Relaxed surfaces of CoNiGe2 (Pmn21)

Miller indices refer to the conventional cell with roughly a = 3.3 Å, b = 5.4 Å, c = 5.9 Å. A slab's termination, or an adsorbate's site, needn't be the most stable one. Unless it was free, the lattice is the bulk crystal's, which may come from another functional.

A (101) slab (12 Co, 24 Ge and 12 Ni atoms), relaxed in RPBE with the first 28 atoms held:
48
Lattice="5.3353 0 0 0 13.8404 0 0 0 21.9872" pbc="T T F"
Ge 3.027 1.249 5.93
Ge 2.308 4.71 5.93
Ge 3.027 8.17 5.93
Ge 2.308 11.63 5.93
Co 1.349 2.699 6.675
Co 3.986 6.159 6.675
Co 1.349 9.619 6.675
Co 3.986 13.079 6.675
Ni 3.961 3.275 6.891
Ni 1.374 6.736 6.891
Ni 3.961 10.196 6.891
Ni 1.374 13.656 6.891
Ge 5.059 1.272 7.683
Ge 0.276 4.733 7.683
Ge 5.059 8.193 7.683
Ge 0.276 11.653 7.683
Ge 2.348 3.05 8.751
Ge 2.987 6.51 8.751
Ge 2.348 9.97 8.751
Ge 2.987 13.43 8.751
Co 1.312 1.046 9.589
Co 4.023 4.506 9.589
Co 1.312 7.966 9.589
Co 4.023 11.427 9.589
Ni 3.97 1.601 9.908
Ni 1.365 5.061 9.908
Ni 3.97 8.521 9.908
Ni 1.365 11.981 9.908
Ge 0.281 3.039 10.689
Ge 5.055 6.499 10.689
Ge 0.281 9.96 10.689
Ge 5.055 13.42 10.689
Ge 2.377 1.371 11.777
Ge 2.958 4.831 11.777
Ge 2.377 8.291 11.777
Ge 2.958 11.751 11.777
Co 4.091 2.819 12.566
Co 1.245 6.279 12.566
Co 4.091 9.739 12.566
Co 1.245 13.199 12.566
Ni 1.371 3.398 12.786
Ni 3.965 6.858 12.786
Ni 1.371 10.318 12.786
Ni 3.965 13.778 12.786
Ge 0.351 1.351 13.515
Ge 4.984 4.811 13.515
Ge 0.351 8.271 13.515
Ge 4.984 11.731 13.515

A (101) slab (12 Co, 24 Ge and 12 Ni atoms), relaxed in RPBE with the first 28 atoms held:
48
Lattice="5.3353 0 0 0 13.8404 0 0 0 21.9872" pbc="T T F"
Ge 0.353 1.339 5.946
Ge 4.982 4.8 5.946
Ge 0.353 8.26 5.946
Ge 4.982 11.72 5.946
Ni 1.378 3.388 6.663
Ni 3.957 6.848 6.663
Ni 1.378 10.308 6.663
Ni 3.957 13.768 6.663
Co 4.09 2.808 6.896
Co 1.245 6.268 6.896
Co 4.09 9.728 6.896
Co 1.245 13.188 6.896
Ge 2.38 1.359 7.702
Ge 2.955 4.819 7.702
Ge 2.38 8.279 7.702
Ge 2.955 11.739 7.702
Ge 0.294 3.041 8.751
Ge 5.041 6.501 8.751
Ge 0.294 9.962 8.751
Ge 5.041 13.422 8.751
Ni 3.97 1.601 9.579
Ni 1.365 5.061 9.579
Ni 3.97 8.521 9.579
Ni 1.365 11.981 9.579
Co 1.312 1.046 9.898
Co 4.023 4.506 9.898
Co 1.312 7.966 9.898
Co 4.023 11.427 9.898
Ge 2.373 3.044 10.705
Ge 2.962 6.504 10.705
Ge 2.373 9.965 10.705
Ge 2.962 13.425 10.705
Ge 5.056 1.259 11.796
Ge 0.28 4.719 11.796
Ge 5.056 8.179 11.796
Ge 0.28 11.639 11.796
Ni 3.964 3.263 12.584
Ni 1.371 6.724 12.584
Ni 3.964 10.184 12.584
Ni 1.371 13.644 12.584
Co 1.356 2.687 12.781
Co 3.979 6.147 12.781
Co 1.356 9.607 12.781
Co 3.979 13.067 12.781
Ge 3.026 1.236 13.538
Ge 2.309 4.696 13.538
Ge 3.026 8.156 13.538
Ge 2.309 11.616 13.538

A (101) slab with H added as an adsorbate (12 Co, 24 Ge, 1 H and 12 Ni atoms), relaxed in RPBE with the first 28 atoms held:
49
Lattice="5.3353 0 0 0 13.8404 0 0 0 21.9872" pbc="T T F"
Ge 0.353 1.339 5.946
Ge 4.982 4.8 5.946
Ge 0.353 8.26 5.946
Ge 4.982 11.72 5.946
Ni 1.378 3.388 6.663
Ni 3.957 6.848 6.663
Ni 1.378 10.308 6.663
Ni 3.957 13.768 6.663
Co 4.09 2.808 6.896
Co 1.245 6.268 6.896
Co 4.09 9.728 6.896
Co 1.245 13.188 6.896
Ge 2.38 1.359 7.702
Ge 2.955 4.819 7.702
Ge 2.38 8.279 7.702
Ge 2.955 11.739 7.702
Ge 0.294 3.041 8.751
Ge 5.041 6.501 8.751
Ge 0.294 9.962 8.751
Ge 5.041 13.422 8.751
Ni 3.97 1.601 9.579
Ni 1.365 5.061 9.579
Ni 3.97 8.521 9.579
Ni 1.365 11.981 9.579
Co 1.312 1.046 9.898
Co 4.023 4.506 9.898
Co 1.312 7.966 9.898
Co 4.023 11.427 9.898
Ge 2.384 3.038 10.703
Ge 2.953 6.501 10.749
Ge 2.379 9.966 10.709
Ge 2.963 13.424 10.706
Ge 5.061 1.24 11.794
Ge 0.285 4.682 11.767
Ge 5.068 8.2 11.762
Ge 0.28 11.637 11.794
Ni 3.983 3.234 12.581
Ni 3.966 10.179 12.602
Ni 1.378 13.642 12.589
Ni 1.306 6.683 12.715
Co 1.369 2.684 12.775
Co 1.355 9.621 12.782
Co 3.982 13.058 12.781
Co 4.014 6.157 12.873
Ge 3.011 8.163 13.524
Ge 2.311 11.618 13.55
Ge 3.032 1.224 13.553
Ge 2.366 4.656 13.572
H 0.029 6.411 13.773

A (101) slab with H added as an adsorbate (12 Co, 24 Ge, 1 H and 12 Ni atoms), relaxed in RPBE with the first 28 atoms held:
49
Lattice="5.3353 0 0 0 13.8404 0 0 0 21.9872" pbc="T T F"
Ge 3.027 1.249 5.93
Ge 2.308 4.71 5.93
Ge 3.027 8.17 5.93
Ge 2.308 11.63 5.93
Co 1.349 2.699 6.675
Co 3.986 6.159 6.675
Co 1.349 9.619 6.675
Co 3.986 13.079 6.675
Ni 3.961 3.275 6.891
Ni 1.374 6.736 6.891
Ni 3.961 10.196 6.891
Ni 1.374 13.656 6.891
Ge 5.059 1.272 7.683
Ge 0.276 4.733 7.683
Ge 5.059 8.193 7.683
Ge 0.276 11.653 7.683
Ge 2.348 3.05 8.751
Ge 2.987 6.51 8.751
Ge 2.348 9.97 8.751
Ge 2.987 13.43 8.751
Co 1.312 1.046 9.589
Co 4.023 4.506 9.589
Co 1.312 7.966 9.589
Co 4.023 11.427 9.589
Ni 3.97 1.601 9.908
Ni 1.365 5.061 9.908
Ni 3.97 8.521 9.908
Ni 1.365 11.981 9.908
Ge 0.271 3.045 10.691
Ge 5.055 6.501 10.69
Ge 0.278 9.959 10.7
Ge 5.062 13.428 10.742
Ge 2.958 11.71 11.749
Ge 2.378 1.373 11.756
Ge 2.956 4.832 11.776
Ge 2.376 8.281 11.774
Co 4.072 2.836 12.573
Co 1.242 6.269 12.572
Co 4.098 9.728 12.59
Co 1.323 13.212 12.74
Ni 1.358 3.39 12.79
Ni 3.964 6.859 12.788
Ni 1.389 10.287 12.802
Ni 3.927 13.727 12.9
Ge 0.302 1.365 13.509
Ge 4.978 4.814 13.529
Ge 0.354 8.255 13.538
Ge 5.013 11.697 13.525
H 2.527 13.434 13.806

A (101) slab with H added as an adsorbate (12 Co, 24 Ge, 1 H and 12 Ni atoms), relaxed in RPBE with the first 28 atoms held:
49
Lattice="5.3353 0 0 0 13.8404 0 0 0 21.9872" pbc="T T F"
Ge 3.027 1.249 5.93
Ge 2.308 4.71 5.93
Ge 3.027 8.17 5.93
Ge 2.308 11.63 5.93
Co 1.349 2.699 6.675
Co 3.986 6.159 6.675
Co 1.349 9.619 6.675
Co 3.986 13.079 6.675
Ni 3.961 3.275 6.891
Ni 1.374 6.736 6.891
Ni 3.961 10.196 6.891
Ni 1.374 13.656 6.891
Ge 5.059 1.272 7.683
Ge 0.276 4.733 7.683
Ge 5.059 8.193 7.683
Ge 0.276 11.653 7.683
Ge 2.348 3.05 8.751
Ge 2.987 6.51 8.751
Ge 2.348 9.97 8.751
Ge 2.987 13.43 8.751
Co 1.312 1.046 9.589
Co 4.023 4.506 9.589
Co 1.312 7.966 9.589
Co 4.023 11.427 9.589
Ni 3.97 1.601 9.908
Ni 1.365 5.061 9.908
Ni 3.97 8.521 9.908
Ni 1.365 11.981 9.908
Ge 0.279 3.044 10.688
Ge 5.052 6.5 10.68
Ge 0.29 9.957 10.658
Ge 5.05 13.419 10.653
Ge 2.355 1.405 11.778
Ge 2.951 4.85 11.785
Ge 2.363 8.327 11.78
Ge 2.982 11.782 11.821
Co 4.096 9.757 12.487
Co 1.221 13.219 12.533
Co 4.091 2.835 12.566
Co 1.241 6.313 12.558
Ni 3.963 13.825 12.713
Ni 1.362 3.415 12.79
Ni 3.965 6.889 12.768
Ni 1.339 10.372 12.759
Ge 0.344 1.349 13.521
Ge 4.982 4.842 13.503
Ge 0.333 8.332 13.498
Ge 4.98 11.773 13.632
H 4.536 11.83 15.133
